Relaxed structures: P21/c XeF4(100) on R-3m MgCN2(11-20)

2 cells of XeF4(100) on 3 of MgCN2(11-20), with [010] along [1-100]; the film is strained by +4.4% and −0.5% in the plane and −0.2% along its normal. The learned potential PET-MAD placed the film on the substrate, for up to three pairs of terminations. DFT then relaxed up to 6 Å on each side of the interface, with the rest of the substrate held and the rest of the film rigid, and the same atoms of each slab alone.

The interface (36 C, 80 F, 36 Mg, 72 N and 20 Xe atoms), relaxed in r2SCAN+rVV10:
244
Lattice="-2.0766 5.2188 0 -13.116 -5.2188 0 0 0 53.76" pbc="T T F"
N -13.69 -0.654 7.418
N -8.626 -0.654 7.418
N -3.561 -0.654 7.418
C -12.654 -0.001 7.387
C -7.59 -0.001 7.387
C -2.525 -0.001 7.387
N -11.619 0.653 7.415
N -6.555 0.653 7.415
N -1.491 0.653 7.415
Mg -14.146 -2.609 7.673
Mg -9.082 -2.609 7.673
Mg -6.095 2.61 7.673
Mg -15.185 0 8.944
Mg -10.121 0 8.944
Mg -5.056 0 8.944
N -12.722 -3.125 9.101
C -11.619 -2.611 9.093
N -10.517 -2.096 9.094
N -5.453 -2.096 9.094
N -9.735 2.094 9.101
N -4.67 2.094 9.101
C -8.631 2.608 9.093
C -3.567 2.608 9.093
N -2.465 3.123 9.094
Mg -14.15 -2.608 10.733
Mg -9.086 -2.608 10.733
N -13.791 -0.469 10.682
N -8.726 -0.469 10.682
N -3.662 -0.469 10.682
C -12.662 0 10.684
C -7.597 0 10.684
C -2.533 0 10.684
N -11.533 0.468 10.683
N -6.468 0.468 10.683
N -1.404 0.468 10.683
Mg -6.098 2.611 10.733
N -12.761 -3.062 12.316
N -7.697 -3.063 12.316
C -11.622 -2.609 12.316
C -6.558 -2.609 12.316
N -10.483 -2.156 12.316
N -5.419 -2.156 12.316
Mg -10.128 0 12.316
Mg -5.064 0 12.316
Mg 0 0 12.316
N -4.709 2.156 12.316
C -3.57 2.609 12.316
N -2.432 3.062 12.316
Mg -9.09 -2.609 13.938
N -13.799 -0.453 13.938
N -8.735 -0.453 13.938
N -3.671 -0.453 13.938
C -12.661 0 13.938
C -7.596 0 13.938
C -2.532 0 13.938
N -11.522 0.453 13.938
N -6.458 0.453 13.938
N -1.393 0.453 13.938
Mg -6.102 2.609 13.938
Mg -1.038 2.609 13.938
N -12.761 -3.062 15.559
N -7.697 -3.063 15.559
C -11.622 -2.609 15.559
C -6.558 -2.609 15.559
N -10.483 -2.156 15.559
N -5.419 -2.156 15.559
Mg -10.128 0 15.559
Mg -5.064 0 15.559
Mg 0 0 15.559
N -4.709 2.156 15.559
C -3.57 2.609 15.559
N -2.432 3.062 15.559
Mg -9.09 -2.609 17.181
N -13.799 -0.453 17.181
N -8.735 -0.453 17.181
N -3.671 -0.453 17.181
C -12.661 0 17.181
C -7.596 0 17.181
C -2.532 0 17.181
N -11.522 0.453 17.181
N -6.458 0.453 17.181
N -1.393 0.453 17.181
Mg -6.102 2.609 17.181
Mg -1.038 2.609 17.181
N -12.761 -3.062 18.802
N -7.697 -3.063 18.802
C -11.622 -2.609 18.802
C -6.558 -2.609 18.802
N -10.483 -2.156 18.802
N -5.419 -2.156 18.802
Mg -10.128 0 18.802
Mg -5.064 0 18.802
Mg 0 0 18.802
N -4.709 2.156 18.802
C -3.57 2.609 18.802
N -2.432 3.062 18.802
Mg -9.098 -2.613 20.445
N -13.804 -0.459 20.427
N -8.745 -0.451 20.445
C -12.67 -0.004 20.413
C -7.605 -0.006 20.424
C -2.545 -0.006 20.419
N -6.468 0.444 20.405
N -1.409 0.445 20.383
N -11.537 0.452 20.397
Mg -6.123 2.601 20.448
Mg -1.051 2.599 20.424
N -3.683 -0.456 20.454
C -11.664 -2.624 22.033
N -10.534 -2.166 22.009
C -3.616 2.588 22.038
N -7.536 3.037 22.018
N -2.48 3.038 21.987
Mg -2.118 5.191 22.04
N -12.796 -3.083 22.053
N -7.741 -3.066 22.099
C -6.6 -2.623 22.057
Mg -10.173 -0.01 22.069
Mg -5.113 -0.027 22.089
N -4.751 2.136 22.086
N -1.506 0.408 23.533
C -2.633 -0.051 23.636
C -12.752 -0.029 23.627
N -11.627 0.439 23.574
N -6.562 0.419 23.604
N -13.879 -0.503 23.658
N -8.829 -0.485 23.712
N -3.762 -0.509 23.734
C -7.695 -0.029 23.668
Mg -1.112 2.558 23.697
Mg -9.188 -2.644 23.752
Mg -6.223 2.56 23.778
N -10.743 -2.111 25.089
N -5.667 -2.11 25.138
N -2.606 3.048 25.059
N -12.878 -3.278 25.22
C -11.803 -2.702 25.185
N -4.786 1.978 25.227
C -3.691 2.511 25.163
C -6.744 -2.625 25.291
Mg -2.287 5.127 25.314
Mg -10.261 -0.072 25.374
Mg -5.186 -0.073 25.435
N -9.942 2.077 25.369
F -1.879 0.001 26.318
F -6.807 0.448 26.441
F -11.796 0.596 26.414
F -14.005 -0.567 26.619
F -9.292 -0.32 26.928
F -4.168 -0.398 27.075
Xe -8.962 -3.055 27.713
F -7.126 -2.338 27.912
F -10.861 -3.412 28.248
F -0.644 0.905 28.192
Xe -2.576 0.375 28.344
F -2.21 3.314 28.42
Xe -13.496 -1.208 28.512
Xe -7.046 0.566 28.521
F -11.682 -0.655 28.92
F -9.109 -2.007 29.348
F -4.183 0.23 29.452
F -2.059 1.044 30.079
F -13.467 -2.053 30.221
F -7.121 0.563 30.481
F -11.631 -4.525 30.781
F -5.103 -1.946 30.801
F -10.037 1.049 30.795
F -3.491 3.661 30.792
F -7.363 -1.774 32.322
F -11.597 -0.68 32.262
F -0.805 0.835 32.322
F -5.039 1.93 32.262
Xe -12.065 -3.74 32.523
Xe -5.507 -1.13 32.523
Xe -9.83 0.175 32.529
Xe -3.272 2.784 32.529
F -10.198 -3.1 32.736
F -3.64 -0.491 32.736
F -8.062 1.024 32.801
F -1.504 3.633 32.801
F -12.51 -2.889 34.241
F -5.952 -0.279 34.241
F -9.644 -0.767 34.255
F -3.086 1.843 34.255
F -7.602 -2.989 34.818
F -1.044 -0.379 34.818
F -12.544 0.109 34.822
F -5.986 2.718 34.822
F -9.922 -2.792 36.336
F -14.156 -1.698 36.276
F -3.364 -0.183 36.336
F -7.598 0.912 36.276
Xe -8.066 -2.148 36.537
Xe -12.389 -0.843 36.544
Xe -1.508 0.461 36.537
Xe -5.831 1.766 36.544
F -12.757 -4.118 36.75
F -6.199 -1.509 36.75
F -10.62 0.005 36.816
F -4.062 2.615 36.816
F -12.203 -1.785 38.269
F -8.511 -1.298 38.256
F -5.645 0.825 38.269
F -1.953 1.312 38.256
F -10.161 -4.007 38.832
F -3.603 -1.397 38.832
F -8.545 1.7 38.837
F -1.987 4.309 38.837
F -10.157 -0.107 40.29
F -3.599 2.503 40.29
F -12.481 -3.81 40.351
F -5.923 -1.201 40.351
Xe -10.625 -3.166 40.551
Xe -4.067 -0.557 40.551
Xe -8.39 0.748 40.558
Xe -1.832 3.358 40.558
F -8.758 -2.527 40.765
F -13.179 -1.013 40.83
F -2.2 0.082 40.765
F -6.621 1.597 40.83
F -11.081 -2.381 42.308
F -8.237 -0.147 42.314
F -4.523 0.229 42.308
F -1.679 2.463 42.314
F -11.312 0.443 42.801
F -4.754 3.052 42.801
F -13.12 -5.006 42.862
F -6.562 -2.396 42.862
F -13.108 -1.138 44.355
F -6.551 1.471 44.355
F -8.855 -2.369 44.504
F -2.297 0.241 44.504
Xe -11.301 -0.359 44.607
Xe -4.743 2.25 44.607
Xe -6.994 -1.686 44.65
Xe -0.436 0.923 44.65
F -11.687 -3.632 44.836
F -5.128 -1.023 44.836
F -9.498 0.419 44.915
F -2.94 3.029 44.915
F -11.263 -1.109 46.416
F -7.372 -0.998 46.447
F -4.705 1.5 46.416
F -0.814 1.612 46.447

The strained slab of P21/c XeF4(100) alone (80 F and 20 Xe atoms), relaxed in r2SCAN+rVV10:
100
Lattice="-2.0766 5.2188 0 -13.116 -5.2188 0 0 0 33.6" pbc="T T F"
F -8.777 -3.34 6.935
F -2.216 -0.722 6.937
F -13.638 -0.542 6.96
F -7.084 2.068 6.959
F -11.037 -3.293 8.501
F -4.48 -0.682 8.496
F -8.755 0.495 8.467
F -2.197 3.106 8.467
Xe -9.195 -2.623 8.691
Xe -13.521 -1.337 8.726
Xe -2.639 -0.012 8.694
Xe -6.964 1.274 8.726
F -7.346 -1.953 8.844
F -11.723 -0.56 8.948
F -0.79 0.658 8.853
F -5.166 2.051 8.946
F -13.421 -2.173 10.504
F -9.636 -1.882 10.455
F -6.862 0.434 10.502
F -3.087 0.729 10.457
F -11.585 -4.518 11.055
F -5.027 -1.907 11.055
F -9.981 1.093 11.053
F -3.423 3.701 11.053
F -11.584 -0.657 12.521
F -5.026 1.952 12.521
F -7.351 -1.752 12.582
F -0.793 0.858 12.582
Xe -12.052 -3.717 12.783
Xe -5.495 -1.108 12.783
Xe -9.818 0.197 12.789
Xe -3.26 2.807 12.789
F -10.186 -3.078 12.996
F -3.628 -0.469 12.996
F -8.049 1.046 13.061
F -1.491 3.655 13.061
F -12.497 -2.867 14.501
F -9.631 -0.744 14.514
F -5.939 -0.257 14.501
F -3.073 1.865 14.514
F -7.59 -2.966 15.078
F -1.032 -0.357 15.078
F -12.531 0.131 15.082
F -5.973 2.74 15.082
F -14.143 -1.675 16.536
F -7.585 0.934 16.536
F -9.91 -2.77 16.596
F -3.352 -0.161 16.596
Xe -8.053 -2.126 16.797
Xe -12.377 -0.821 16.803
Xe -1.495 0.483 16.797
Xe -5.819 1.788 16.803
F -12.745 -4.096 17.01
F -6.187 -1.487 17.01
F -10.608 0.027 17.076
F -4.05 2.637 17.076
F -12.19 -1.763 18.529
F -8.498 -1.275 18.515
F -5.632 0.847 18.529
F -1.94 1.334 18.515
F -10.148 -3.985 19.092
F -3.59 -1.375 19.092
F -8.532 1.722 19.096
F -1.974 4.332 19.096
F -12.469 -3.788 20.61
F -5.911 -1.179 20.61
F -10.144 -0.084 20.55
F -3.586 2.525 20.55
Xe -10.612 -3.144 20.811
Xe -4.054 -0.535 20.811
Xe -8.377 0.77 20.818
Xe -1.819 3.38 20.818
F -8.745 -2.505 21.024
F -2.187 0.104 21.024
F -13.167 -0.991 21.09
F -6.609 1.619 21.09
F -11.069 -2.358 22.568
F -8.224 -0.125 22.574
F -4.511 0.251 22.568
F -1.666 2.485 22.574
F -13.108 -4.984 23.121
F -6.55 -2.374 23.121
F -11.3 0.465 23.06
F -4.742 3.074 23.06
F -13.096 -1.116 24.614
F -6.538 1.493 24.614
F -8.843 -2.346 24.764
F -2.285 0.263 24.764
Xe -6.981 -1.664 24.91
Xe -11.288 -0.337 24.867
Xe -0.424 0.946 24.91
Xe -4.73 2.272 24.867
F -11.674 -3.61 25.096
F -5.116 -1 25.096
F -9.486 0.441 25.175
F -2.928 3.051 25.175
F -11.251 -1.087 26.676
F -7.359 -0.976 26.707
F -4.693 1.522 26.676
F -0.801 1.634 26.707
